Relaxed crystal structures

SiCl3F (Pnma), relaxed in r2SCAN+D4:
{"group": "Pnma", "cell": {"a": 9.075, "b": 9.359, "c": 6.327}, "sites": [["Si", "4c", 0.0571, 0.25, 0.1021], ["Cl", "4c", 0.1765, 0.25, 0.8343], ["Cl", "8d", 0.097, 0.0724, 0.2724], ["F", "4c", 0.3888, 0.25, 0.4587]]}

SiF4 (I-43m), relaxed in PBE+D3:
{"group": "I-43m", "cell": {"a": 5.524}, "sites": [["Si", "2a", 0, 0, 0], ["F", "8c", 0.1648, 0.1648, 0.1648]]}

SiH3F (P21/c), relaxed in r2SCAN+D4:
{"group": "P2_1/n", "cell": {"a": 7.129, "b": 7.753, "c": 4.491, "beta": 85.51}, "sites": [["Si", "4e", 0.2687, 0.3971, 0.307], ["F", "4e", 0.3253, 0.5806, 0.4478], ["H", "4e", 0.2704, 0.2686, 0.5488], ["H", "4e", 0.409, 0.3601, 0.057], ["H", "4e", 0.0783, 0.4216, 0.2056]]}

SiH2F2 (Fmm2), relaxed in r2SCAN+D4:
{"group": "Fmm2", "cell": {"a": 6.169, "b": 6.203, "c": 6.755}, "sites": [["Si", "4a", 0, 0, 0], ["H", "8c", 0, 0.2028, 0.1108], ["F", "8d", 0.2066, 0, 0.8579]]}

SiH2F2 (P21/c), relaxed in r2SCAN+D4:
{"group": "P2_1/n", "cell": {"a": 7.13, "b": 7.664, "c": 4.846, "beta": 88.55}, "sites": [["Si", "4e", 0.2611, 0.4129, 0.3008], ["F", "4e", 0.3261, 0.5824, 0.4651], ["F", "4e", 0.2759, 0.2566, 0.5157], ["H", "4e", 0.392, 0.383, 0.0678], ["H", "4e", 0.0629, 0.4358, 0.234]]}

SiH2F2 (P21/c), relaxed in r2SCAN+D3:
{"group": "P2_1/n", "cell": {"a": 7.109, "b": 7.66, "c": 4.828, "beta": 88.32}, "sites": [["Si", "4e", 0.2613, 0.4122, 0.3003], ["F", "4e", 0.326, 0.5823, 0.4639], ["F", "4e", 0.2756, 0.2566, 0.5173], ["H", "4e", 0.3931, 0.3817, 0.0668], ["H", "4e", 0.0628, 0.4351, 0.2331]]}

SiH3Cl (Cmc21), relaxed in r2SCAN+D4:
{"group": "Cmc2_1", "cell": {"a": 7.628, "b": 5.463, "c": 8.174}, "sites": [["Si", "4a", 0, 0.0653, 0.25], ["Cl", "4a", 0, 0.3158, 0.4419], ["H", "4a", 0, 0.2109, 0.0981], ["H", "8b", 0.1603, -0.0828, 0.2673]]}

SiHF3 (P21/c), relaxed in r2SCAN+D4:
{"group": "P2_1/n", "cell": {"a": 7.198, "b": 7.98, "c": 4.833, "beta": 82.22}, "sites": [["Si", "4e", 0.2693, 0.4076, 0.3084], ["F", "4e", 0.3346, 0.5792, 0.4283], ["F", "4e", 0.2575, 0.2751, 0.5511], ["H", "4e", 0.3993, 0.357, 0.0666], ["F", "4e", 0.0658, 0.4352, 0.234]]}

Si2H3F5 (R3m), relaxed in r2SCAN+D4:
{"group": "R3m", "cell": {"a": 7.542, "c": 8.98}, "sites": [["Si", "3a", 0, 0, 0], ["F", "3a", 0, 0, 0.1745], ["F", "9b", 0.8866, 0.1134, 0.9462], ["Si", "3a", 0, 0, 0.4981], ["F", "3a", 0, 0, 0.6769], ["H", "9b", 0.8924, 0.1076, 0.4482]]}

Si2H3ClF4 (R3m), relaxed in r2SCAN+D4:
{"group": "R3m", "cell": {"a": 7.978, "c": 10.166}, "sites": [["Si", "3a", 0, 0, 0], ["F", "3a", 0, 0, 0.1539], ["F", "9b", 0.8935, 0.1065, 0.9498], ["Si", "3a", 0, 0, 0.4586], ["Cl", "3a", 0, 0, 0.6608], ["H", "9b", 0.8984, 0.1016, 0.4136]]}

GeSiF8 (Amm2), relaxed in r2SCAN+D4:
{"group": "Amm2", "cell": {"a": 7.512, "b": 7.481, "c": 5.316}, "sites": [["Si", "2a", 0, 0, 0], ["Ge", "2b", 0.5, 0, 0.4813], ["F", "4c", 0.1698, 0, 0.1697], ["F", "4d", 0, 0.1711, 0.8322], ["F", "4c", 0.3159, 0, 0.6634], ["F", "4e", 0.5, 0.1829, 0.294]]}

GeSiF8 (P-43m), relaxed in r2SCAN+D4:
{"group": "P-43m", "cell": {"a": 5.324}, "sites": [["Si", "1a", 0, 0, 0], ["Ge", "1b", 0.5, 0.5, 0.5], ["F", "4e", 0.1695, 0.1695, 0.1695], ["F", "4e", 0.6831, 0.6831, 0.6831]]}
